Relaxed structures: P63/mmc Ru(0001) on P-3m1 Hf2N2S(0001)

7 cells of Ru(0001) on 4 of Hf2N2S(0001), with [41-50] along [11-20]; the film is strained by +0.0% and +0.0% in the plane and +0.1% along its normal. The learned potential PET-MAD placed the film on the substrate, for up to three pairs of terminations. DFT then relaxed up to 6 Å on each side of the interface, with the rest of the substrate held and the rest of the film rigid, and the same atoms of each slab alone.

The interface (Hf32N32Ru42S16), relaxed in r2SCAN+rVV10:
122
Lattice="7.1416 0 0 -3.5708 6.1848 0 0 0 50.4" pbc="T T F"
N -0.001 2.063 6.982
N 3.57 2.063 6.982
N -1.786 5.155 6.982
N 1.785 5.155 6.982
Hf 1.785 1.032 7.515
Hf 5.356 1.032 7.515
Hf -0.001 4.124 7.515
Hf 3.57 4.124 7.515
S 0.001 0.003 9.409
S 3.572 0.003 9.409
S -1.784 3.095 9.409
S 1.787 3.095 9.409
Hf -0.001 2.062 11.294
Hf 3.57 2.062 11.294
Hf -1.787 5.154 11.294
Hf 1.784 5.154 11.294
N 1.785 1.031 11.744
N 5.356 1.031 11.744
N 0 4.123 11.744
N 3.571 4.123 11.744
N 0 2.062 13.464
N 3.571 2.062 13.464
N -1.785 5.154 13.464
N 1.785 5.154 13.464
Hf 1.785 1.031 13.909
Hf 5.356 1.031 13.909
Hf 0 4.123 13.909
Hf 3.571 4.123 13.909
S 0 0 15.801
S 3.571 0 15.801
S -1.785 3.092 15.801
S 1.785 3.092 15.801
Hf 0 2.062 17.693
Hf 3.571 2.062 17.693
Hf -1.785 5.154 17.693
Hf 1.785 5.154 17.693
N 1.785 1.031 18.138
N 5.356 1.031 18.138
N 0 4.123 18.138
N 3.571 4.123 18.138
N 0 2.062 19.858
N 3.571 2.062 19.858
N -1.785 5.154 19.858
N 1.785 5.154 19.858
Hf 1.785 1.031 20.303
Hf 5.356 1.031 20.303
Hf 0 4.123 20.303
Hf 3.571 4.123 20.303
S 0 0 22.195
S 3.571 0 22.195
S -1.785 3.092 22.195
S 1.785 3.092 22.195
Hf 0 2.062 24.087
Hf 3.571 2.062 24.087
Hf -1.785 5.154 24.087
Hf 1.785 5.154 24.087
N 1.785 1.031 24.532
N 5.356 1.031 24.532
N 0 4.123 24.532
N 3.571 4.123 24.532
N 0 2.062 26.239
N 3.569 2.06 26.26
N -1.784 5.154 26.26
N 1.784 5.156 26.26
Hf 1.779 1.033 26.686
Hf 5.361 1.035 26.686
Hf 0.001 4.117 26.686
Hf 3.571 4.123 26.694
S -0.003 0.032 28.584
S -1.757 3.078 28.583
S 1.757 3.073 28.584
S -0.001 6.184 28.634
Hf 3.575 2.072 30.43
Hf 1.791 5.143 30.432
Hf -1.797 5.151 30.431
Hf -0.002 2.059 30.463
N 3.57 4.123 30.771
N 1.77 1.033 31.08
N 5.364 1.041 31.074
N 0.003 4.105 31.079
Ru 0.575 0.578 32.901
Ru 2.986 1.442 32.931
Ru 5.569 2.298 32.901
Ru 0.992 3.298 32.901
Ru 3.565 4.123 32.854
Ru -0.964 4.954 32.933
Ru 1.543 5.96 32.936
Ru 2.024 0.271 35.03
Ru 4.579 1.201 35.03
Ru -0.002 2.058 34.967
Ru 2.554 2.943 34.968
Ru -2.045 3.828 34.969
Ru 0.535 4.707 35.03
Ru 3.058 5.589 34.972
Ru 0.506 0.589 37.112
Ru 3.053 1.473 37.114
Ru 5.614 2.353 37.114
Ru 1.015 3.23 37.112
Ru 3.567 4.119 37.111
Ru -1.027 4.995 37.112
Ru 1.535 5.888 37.114
Ru 2.039 0.293 39.253
Ru 4.589 1.177 39.253
Ru -0.002 2.06 39.253
Ru 2.549 2.944 39.253
Ru -2.042 3.827 39.253
Ru 0.508 4.711 39.253
Ru 3.059 5.594 39.253
Ru 0.507 0.588 41.405
Ru 3.058 1.472 41.405
Ru 5.608 2.355 41.405
Ru 1.017 3.239 41.405
Ru 3.568 4.122 41.405
Ru -1.023 5.006 41.405
Ru 1.527 5.889 41.405
Ru 2.039 0.295 43.457
Ru 4.589 1.179 43.457
Ru -0.002 2.062 43.457
Ru 2.549 2.946 43.457
Ru -2.042 3.829 43.457
Ru 0.509 4.713 43.457
Ru 3.059 5.596 43.457

The strained slab of P63/mmc Ru(0001) alone (Ru42), relaxed in r2SCAN+rVV10:
42
Lattice="7.1416 0 0 -3.5708 6.1848 0 0 0 24" pbc="T T F"
Ru 0.504 0.588 6.746
Ru 3.055 1.472 6.746
Ru 5.605 2.355 6.746
Ru 1.014 3.239 6.746
Ru 3.565 4.122 6.746
Ru -1.026 5.006 6.746
Ru 1.524 5.889 6.746
Ru 2.034 0.291 8.786
Ru 4.585 1.175 8.786
Ru -0.006 2.058 8.786
Ru 2.544 2.942 8.786
Ru -2.047 3.825 8.786
Ru 0.504 4.709 8.786
Ru 3.054 5.592 8.786
Ru 0.505 0.584 10.911
Ru 3.056 1.467 10.911
Ru 5.606 2.351 10.911
Ru 1.015 3.234 10.911
Ru 3.566 4.118 10.911
Ru -1.025 5.001 10.911
Ru 1.526 5.885 10.911
Ru 2.037 0.289 13.058
Ru 4.588 1.173 13.058
Ru -0.003 2.056 13.058
Ru 2.547 2.94 13.058
Ru -2.044 3.823 13.058
Ru 0.507 4.707 13.058
Ru 3.057 5.59 13.058
Ru 0.505 0.584 15.209
Ru 3.056 1.468 15.209
Ru 5.607 2.351 15.209
Ru 1.015 3.235 15.209
Ru 3.566 4.119 15.209
Ru -1.025 5.002 15.209
Ru 1.526 5.886 15.209
Ru 2.037 0.291 17.262
Ru 4.588 1.175 17.262
Ru -0.003 2.058 17.262
Ru 2.547 2.942 17.262
Ru -2.044 3.825 17.262
Ru 0.507 4.709 17.262
Ru 3.057 5.592 17.262
